Relaxed structures: P63/mmc Mg(0001) on I4/mmm La2O2Te(103)

9 cells of Mg(0001) on 2 of La2O2Te(103), with [4-510] along [010]; the film is strained by −0.1% and −3.8% in the plane and +1.0% along its normal. The learned potential PET-MAD placed the film on the substrate, for up to three pairs of terminations. DFT then relaxed up to 6 Å on each side of the interface, with the rest of the substrate held and the rest of the film rigid, and the same atoms of each slab alone.

The interface (La28Mg45O28Te14), relaxed in r2SCAN+rVV10:
115
Lattice="-8.226 0 0 -2.0565 -8.9872 0 0 0 46.08" pbc="T T F"
O -8.225 -4.941 6.892
O -4.112 -4.941 6.892
La -8.229 -7.216 7.562
La -4.116 -7.216 7.562
La -6.175 -4.082 7.592
La -2.062 -4.082 7.592
Te -8.233 -1.058 7.558
Te -4.12 -1.058 7.558
O -6.17 -6.317 8.307
O -2.057 -6.317 8.307
O -8.225 -7.657 9.821
O -4.112 -7.657 9.821
La -6.172 -0.989 10.427
La -2.059 -0.989 10.427
Te -8.226 -3.889 10.502
Te -4.113 -3.889 10.502
La -6.171 -6.815 10.658
La -2.058 -6.815 10.658
O -8.226 -0.086 11.284
O -4.113 -0.086 11.284
O -6.17 -1.481 12.763
O -2.057 -1.481 12.763
La -6.169 -3.762 13.438
La -2.057 -3.762 13.438
Te -8.226 -6.681 13.511
Te -4.113 -6.681 13.511
La -8.226 -0.612 13.583
La -4.113 -0.612 13.583
O -8.226 -2.893 14.258
O -4.113 -2.893 14.258
O -6.17 -4.305 15.754
O -2.057 -4.305 15.754
La -6.17 -6.586 16.428
La -2.057 -6.586 16.428
Te -6.17 -0.517 16.501
Te -2.057 -0.517 16.501
La -8.226 -3.435 16.574
La -4.113 -3.435 16.574
O -8.226 -5.716 17.249
O -4.113 -5.716 17.249
O -6.169 -7.128 18.744
O -2.057 -7.128 18.744
La -8.226 -0.422 19.419
La -4.113 -0.422 19.419
Te -6.17 -3.34 19.492
Te -2.057 -3.34 19.492
La -8.226 -6.259 19.565
La -4.113 -6.259 19.565
O -8.226 -8.54 20.24
O -4.113 -8.54 20.24
O -8.223 -0.974 21.723
O -4.111 -0.98 21.724
La -4.104 -3.257 22.414
La -8.227 -3.247 22.386
Te -6.157 -6.167 22.529
Te -2.061 -6.149 22.501
La -6.163 -0.098 22.55
La -2.057 -0.09 22.57
O -6.159 -2.388 23.21
O -2.059 -2.395 23.216
O -8.222 -3.783 24.717
O -4.111 -3.802 24.793
La -8.202 -6.066 25.348
Te -2.057 -8.982 25.352
La -2.034 -2.914 25.529
La -6.175 -2.829 25.517
Te -4.068 -0.017 25.464
La -4.143 -6.023 25.561
O -2.001 -5.277 26.219
O -6.251 -5.116 26.278
Mg -1.72 -5.614 28.225
Mg -2.277 -8.743 28.265
Mg -6.686 -4.832 28.262
Mg -3.282 -0.674 28.369
Mg -7.641 -7.667 28.866
Mg -3.87 -3.63 28.936
Mg -0.84 -2.749 28.953
Mg -6.196 -1.732 29.019
Mg -4.503 -6.784 29.07
Mg -8.101 -5.829 31.332
Mg -1.483 -0.819 31.273
Mg -8.818 -8.868 31.447
Mg -5.159 -4.873 31.414
Mg -5.856 -7.881 31.468
Mg -2.786 -6.847 31.461
Mg -2.166 -3.88 31.473
Mg -4.411 -1.867 31.476
Mg -7.422 -2.874 31.562
Mg -2.3 -8.613 34.066
Mg -7.555 -7.614 34.066
Mg -4.585 -6.615 34.066
Mg -1.614 -5.617 34.066
Mg -6.87 -4.618 34.066
Mg -3.899 -3.619 34.066
Mg -0.928 -2.621 34.066
Mg -6.184 -1.622 34.066
Mg -3.213 -0.624 34.066
Mg -8.773 -8.889 36.683
Mg -5.803 -7.891 36.683
Mg -2.832 -6.892 36.683
Mg -8.088 -5.894 36.683
Mg -5.117 -4.895 36.683
Mg -2.147 -3.897 36.683
Mg -7.402 -2.898 36.683
Mg -4.431 -1.899 36.683
Mg -1.461 -0.901 36.683
Mg -2.299 -8.614 39.321
Mg -7.554 -7.616 39.321
Mg -4.584 -6.617 39.321
Mg -1.613 -5.619 39.321
Mg -6.869 -4.62 39.321
Mg -3.898 -3.621 39.321
Mg -0.928 -2.623 39.321
Mg -6.183 -1.624 39.321
Mg -3.213 -0.626 39.321

The strained slab of P63/mmc Mg(0001) alone (Mg45), relaxed in r2SCAN+rVV10:
45
Lattice="-8.226 0 0 -2.0565 -8.9872 0 0 0 24" pbc="T T F"
Mg -1.609 -5.543 6.744
Mg -6.865 -4.544 6.746
Mg -2.295 -8.541 6.755
Mg -7.552 -7.541 6.762
Mg -4.582 -6.544 6.755
Mg -3.894 -3.549 6.751
Mg -0.924 -2.549 6.751
Mg -6.179 -1.551 6.753
Mg -3.209 -0.551 6.752
Mg -8.77 -8.801 9.395
Mg -5.8 -7.801 9.393
Mg -2.83 -6.8 9.391
Mg -8.083 -5.803 9.385
Mg -5.115 -4.804 9.39
Mg -2.145 -3.805 9.389
Mg -7.401 -2.806 9.389
Mg -4.428 -1.809 9.389
Mg -1.459 -0.808 9.391
Mg -2.294 -8.539 12
Mg -7.55 -7.541 12
Mg -4.579 -6.542 12
Mg -1.609 -5.543 12
Mg -6.864 -4.545 12
Mg -3.894 -3.546 12
Mg -0.923 -2.548 12
Mg -6.178 -1.549 12
Mg -3.208 -0.551 12
Mg -8.768 -8.816 14.617
Mg -5.797 -7.818 14.617
Mg -2.826 -6.819 14.617
Mg -8.082 -5.82 14.617
Mg -5.112 -4.822 14.617
Mg -2.141 -3.823 14.617
Mg -7.397 -2.825 14.617
Mg -4.426 -1.826 14.617
Mg -1.456 -0.828 14.617
Mg -2.293 -8.541 17.256
Mg -7.549 -7.543 17.256
Mg -4.578 -6.544 17.256
Mg -1.608 -5.545 17.256
Mg -6.863 -4.547 17.256
Mg -3.893 -3.548 17.256
Mg -0.922 -2.55 17.256
Mg -6.178 -1.551 17.256
Mg -3.207 -0.552 17.256
